Relaxed structures: Fm-3m RbF(100) on R-3 La4Ti3O12(10-14)

4 cells of RbF(100) on 1 of La4Ti3O12(10-14), with [001] along [1-210]; the film is strained by −0.7% and −3.4% in the plane and +1.1% along its normal. The learned potential PET-MAD placed the film on the substrate, for up to three pairs of terminations. DFT then relaxed up to 6 Å on each side of the interface, with the rest of the substrate held and the rest of the film rigid, and the same atoms of each slab alone.

The interface (28 F, 20 La, 60 O, 28 Rb and 15 Ti atoms), relaxed in r2SCAN+rVV10:
151
Lattice="5.5496 0 0 0 10.8004 0 0 0 51.84" pbc="T T F"
O 5.124 5.248 6.559
La 5.199 3.057 7.054
O 4.414 0.734 7.587
Ti 5.392 6.598 7.746
O 5.278 8.518 7.706
O 1.58 10.659 7.881
La 2.609 8.466 8.412
O 1.194 3.181 8.586
O 1.391 6.423 8.616
Ti 5.471 10.429 8.585
O 4.096 3.354 9.002
O 4.173 6.457 9.052
La 2.748 1.23 9.438
O 3.855 9.797 9.82
O 0.038 1.12 9.887
Ti 0.077 3.112 10.162
O 1.105 9.56 10.268
La 2.774 5.04 10.395
O 0.352 4.849 10.793
O 2.547 7.534 10.779
La 0.008 7.34 10.982
O 1.744 2.701 11.169
Ti 2.744 9.196 11.509
O 4.412 2.777 11.672
O 2.99 0.451 11.969
La 5.545 0.202 12.106
O 4.377 8.87 12.431
O 4.01 6.045 12.478
Ti 2.775 2.246 12.71
O 1.539 9.247 12.941
O 1.173 6.421 12.989
La 0 4.16 13.289
O 2.454 4.064 13.357
O 1.229 1.687 13.771
Ti 2.775 6.063 13.877
O 4.001 2.016 14.218
La 0 7.913 14.503
O 5.183 10.452 14.577
O 3.141 7.691 14.711
La 2.775 10.23 14.785
O 4.324 5.327 15.071
Ti 0 1.28 15.412
O 1.546 5.656 15.517
O 0.32 3.279 15.931
La 2.775 3.184 15.999
O 1.602 0.922 16.299
O 1.236 8.897 16.347
Ti 0 5.097 16.578
O 4.314 1.298 16.81
O 3.948 9.273 16.858
O 5.229 6.916 17.226
La 2.775 7.011 17.158
O 4.004 4.538 17.64
Ti 0 8.914 17.745
O 1.226 4.868 18.086
O 2.409 2.503 18.445
La 2.775 10.764 18.372
O 0.366 10.543 18.58
La 0 2.282 18.654
O 1.549 8.179 18.939
Ti 2.775 4.132 19.28
O 4.321 8.508 19.386
O 3.095 6.13 19.8
La 0 6.035 19.868
O 4.01 0.948 20.216
O 4.377 3.773 20.168
Ti 2.775 7.949 20.447
O 1.191 1.343 20.729
O 1.559 4.18 20.714
La 5.532 9.919 21.035
O 2.461 9.775 21.144
O 1.244 7.331 21.505
Ti 2.786 1.025 21.633
O 4.006 7.691 21.871
La 0.057 2.875 22.21
O 5.167 5.303 22.448
O 3.145 2.65 22.507
O 4.2 0.304 22.959
La 2.782 5.193 23.016
Ti 5.512 7.056 22.987
O 1.503 0.622 23.247
O 0.241 9.039 23.364
La 2.778 9.007 23.627
O 1.445 6.894 24.162
O 1.25 3.691 24.321
O 4.195 7.055 24.376
Ti 0.033 10.718 24.445
La 2.862 1.72 24.848
O 3.875 3.985 24.946
O 5.321 1.663 25.219
O 4.209 9.857 25.444
Ti 5.517 3.883 25.62
O 1.356 9.963 25.572
La 0.102 7.861 25.909
O 0.298 5.49 26.338
F 2.728 1.496 27.392
F 5.493 3.297 27.558
Rb 2.705 4.298 27.574
Rb 0.001 0.715 27.787
Rb 2.798 9.407 27.947
F 5.537 8.713 28.289
F 2.751 6.764 28.534
Rb 5.459 6.074 28.851
Rb 2.768 1.235 30.844
F 5.542 1.107 30.995
F 2.766 3.926 31.008
Rb 5.547 9.224 31.084
F 2.772 9.389 31.088
Rb 5.541 3.733 31.248
Rb 2.752 6.658 31.217
F 5.536 6.472 31.408
F 2.765 1.167 33.993
Rb 5.54 1.167 33.993
Rb 2.765 3.867 33.993
F 5.54 3.867 33.993
F 2.765 6.567 33.993
Rb 5.54 6.567 33.993
Rb 2.765 9.268 33.993
F 5.54 9.268 33.993
Rb 2.765 1.167 36.818
F 5.54 1.167 36.818
F 2.765 3.867 36.818
Rb 5.54 3.867 36.818
Rb 2.765 6.567 36.818
F 5.54 6.567 36.818
F 2.765 9.268 36.818
Rb 5.54 9.268 36.818
F 2.765 1.167 39.643
Rb 5.54 1.167 39.643
Rb 2.765 3.867 39.643
F 5.54 3.867 39.643
F 2.765 6.567 39.643
Rb 5.54 6.567 39.643
Rb 2.765 9.268 39.643
F 5.54 9.268 39.643
Rb 2.773 1.174 42.463
F 5.541 1.174 42.496
F 2.767 3.874 42.496
Rb 5.548 3.874 42.463
Rb 2.773 6.574 42.463
F 5.541 6.574 42.496
F 2.767 9.274 42.496
Rb 5.548 9.274 42.463
F 2.762 1.167 45.239
F 5.537 3.867 45.239
F 2.762 6.567 45.239
F 5.537 9.268 45.239
Rb 5.538 1.167 45.301
Rb 2.763 3.868 45.301
Rb 5.538 6.568 45.301
Rb 2.763 9.268 45.301

The strained slab of Fm-3m RbF(100) alone (28 F and 28 Rb atoms), relaxed in r2SCAN+rVV10:
56
Lattice="5.5496 0 0 0 10.8004 0 0 0 30.24" pbc="T T F"
Rb 5.54 1.158 6.637
Rb 2.765 3.858 6.637
Rb 5.54 6.558 6.637
Rb 2.765 9.258 6.637
F 2.764 1.157 6.699
F 5.538 3.857 6.699
F 2.764 6.558 6.699
F 5.538 9.258 6.699
F 5.538 1.158 9.447
F 2.764 3.858 9.447
F 5.538 6.558 9.447
F 2.764 9.258 9.447
Rb 2.765 1.158 9.477
Rb 5.54 3.858 9.477
Rb 2.765 6.558 9.477
Rb 5.54 9.258 9.477
F 2.766 1.157 12.296
Rb 5.541 1.157 12.296
Rb 2.766 3.857 12.296
F 5.541 3.857 12.296
F 2.766 6.557 12.296
Rb 5.541 6.557 12.296
Rb 2.766 9.257 12.296
F 5.541 9.257 12.296
Rb 2.766 1.157 15.121
F 5.541 1.157 15.121
F 2.766 3.857 15.121
Rb 5.541 3.857 15.121
Rb 2.766 6.557 15.121
F 5.541 6.557 15.121
F 2.766 9.257 15.121
Rb 5.541 9.257 15.121
F 2.766 1.157 17.945
Rb 5.541 1.157 17.945
Rb 2.766 3.857 17.945
F 5.541 3.857 17.945
F 2.766 6.557 17.945
Rb 5.541 6.557 17.945
Rb 2.766 9.257 17.945
F 5.541 9.257 17.945
Rb 2.774 1.164 20.765
F 5.543 1.164 20.799
Rb 0 3.864 20.765
F 2.768 3.864 20.799
Rb 2.774 6.564 20.765
F 5.543 6.564 20.799
Rb 0 9.264 20.765
F 2.768 9.264 20.799
F 2.764 1.157 23.541
F 5.538 3.857 23.541
F 2.764 6.557 23.541
F 5.538 9.257 23.541
Rb 5.54 1.157 23.603
Rb 2.765 3.857 23.603
Rb 5.54 6.558 23.603
Rb 2.765 9.258 23.603

The interface (28 F, 20 La, 60 O, 28 Rb and 15 Ti atoms), relaxed in r2SCAN+rVV10:
151
Lattice="5.5496 0 0 0 10.8004 0 0 0 53.76" pbc="T T F"
O 0.248 5.388 7.152
O 3.499 6.895 7.431
La 2.281 4.884 7.821
Ti 5.168 6.651 8.305
O 5.436 8.558 8.703
O 1.618 10.687 8.719
La 2.636 8.349 9.038
O 1.369 6.355 9.316
O 1.364 3.321 9.38
Ti 0.116 10.243 9.645
O 3.977 3.528 9.726
O 4.219 6.295 9.847
La 2.8 1.381 10.214
O 5.262 1.197 10.29
O 3.785 9.83 10.519
Ti 0.018 3.215 10.581
O 1.006 9.719 11.123
La 2.8 4.988 11.361
O 2.484 7.594 11.466
O 0.377 4.798 11.572
La 0.034 7.266 11.62
O 1.51 2.439 11.941
O 4.236 2.857 12.324
Ti 2.813 9.216 12.257
O 3.073 0.432 12.765
La 5.547 0.335 12.873
O 4.377 8.87 13.138
O 4.01 6.045 13.186
Ti 2.775 2.246 13.417
O 1.539 9.247 13.649
O 1.173 6.421 13.696
La 0 4.16 13.997
O 2.454 4.064 14.065
O 1.229 1.687 14.479
Ti 2.775 6.063 14.584
O 4.001 2.016 14.925
La 0 7.913 15.211
O 5.183 10.452 15.284
O 3.141 7.691 15.419
La 2.775 10.23 15.493
O 4.324 5.327 15.778
Ti 0 1.28 16.119
O 1.546 5.656 16.225
O 0.32 3.279 16.638
La 2.775 3.184 16.706
O 1.602 0.922 17.007
O 1.236 8.897 17.054
Ti 0 5.097 17.286
O 4.314 1.298 17.518
O 3.948 9.273 17.565
O 5.229 6.916 17.934
La 2.775 7.011 17.866
O 4.004 4.538 18.347
Ti 0 8.914 18.453
O 1.226 4.868 18.794
La 2.775 10.764 19.079
O 2.409 2.503 19.153
O 0.366 10.543 19.288
La 0 2.282 19.361
O 1.549 8.179 19.647
Ti 2.775 4.132 19.988
O 4.321 8.508 20.093
O 3.095 6.13 20.507
La 0 6.035 20.575
O 4.01 0.948 20.923
O 4.377 3.773 20.876
Ti 2.775 7.949 21.155
O 1.535 4.166 21.37
O 1.15 1.312 21.469
La 5.549 9.851 21.714
O 2.48 9.76 21.818
Ti 2.734 0.983 22.318
O 1.318 7.341 22.258
O 4.051 7.751 22.617
La 5.515 2.912 22.967
O 5.175 5.386 23.02
O 3.055 2.6 23.094
La 2.769 5.196 23.194
O 4.495 0.446 23.495
Ti 5.546 6.983 23.984
O 1.719 0.38 24.061
La 2.763 8.827 24.337
O 0.292 8.991 24.294
O 1.352 3.873 24.729
O 1.588 6.654 24.856
Ti 5.421 10.738 24.965
O 4.204 3.741 25.238
O 4.187 6.908 25.162
La 2.887 1.824 25.571
O 3.924 10.258 25.903
O 0.117 1.572 25.964
Ti 0.341 3.581 26.243
La 3.125 5.393 26.686
O 2.018 3.279 27.166
O 5.358 4.974 27.229
F 2.938 6.086 28.932
Rb 0.151 0.713 29.223
Rb 3.02 8.849 29.462
F 2.927 0.666 29.566
Rb 0.193 6.018 29.705
F 0.243 8.76 29.681
Rb 2.797 3.285 29.84
F 5.539 3.308 29.958
F 2.982 8.679 32.337
Rb 2.954 0.606 32.392
Rb 0.205 8.76 32.427
F 0.18 0.61 32.457
F 0.187 6.023 32.49
Rb 2.961 6.025 32.541
Rb 0.122 3.274 32.587
F 2.89 3.349 32.575
Rb 0.179 0.611 35.307
F 2.954 0.611 35.307
F 0.179 3.311 35.307
Rb 2.954 3.311 35.307
Rb 0.179 6.011 35.307
F 2.954 6.011 35.307
F 0.179 8.711 35.307
Rb 2.954 8.711 35.307
F 0.179 0.611 38.132
Rb 2.954 0.611 38.132
Rb 0.179 3.311 38.132
F 2.954 3.311 38.132
F 0.179 6.011 38.132
Rb 2.954 6.011 38.132
Rb 0.179 8.711 38.132
F 2.954 8.711 38.132
Rb 0.179 0.611 40.957
F 2.954 0.611 40.957
F 0.179 3.311 40.957
Rb 2.954 3.311 40.957
Rb 0.179 6.011 40.957
F 2.954 6.011 40.957
F 0.179 8.711 40.957
Rb 2.954 8.711 40.957
F 0.18 0.618 43.81
Rb 2.962 0.618 43.777
Rb 0.187 3.318 43.777
F 2.955 3.318 43.81
F 0.18 6.018 43.81
Rb 2.962 6.018 43.777
Rb 0.187 8.718 43.777
F 2.955 8.718 43.81
Rb 0.177 0.611 46.615
F 2.951 0.611 46.553
F 0.176 3.311 46.553
Rb 2.952 3.312 46.615
Rb 0.177 6.012 46.615
F 2.951 6.011 46.553
F 0.176 8.711 46.553
Rb 2.952 8.712 46.615
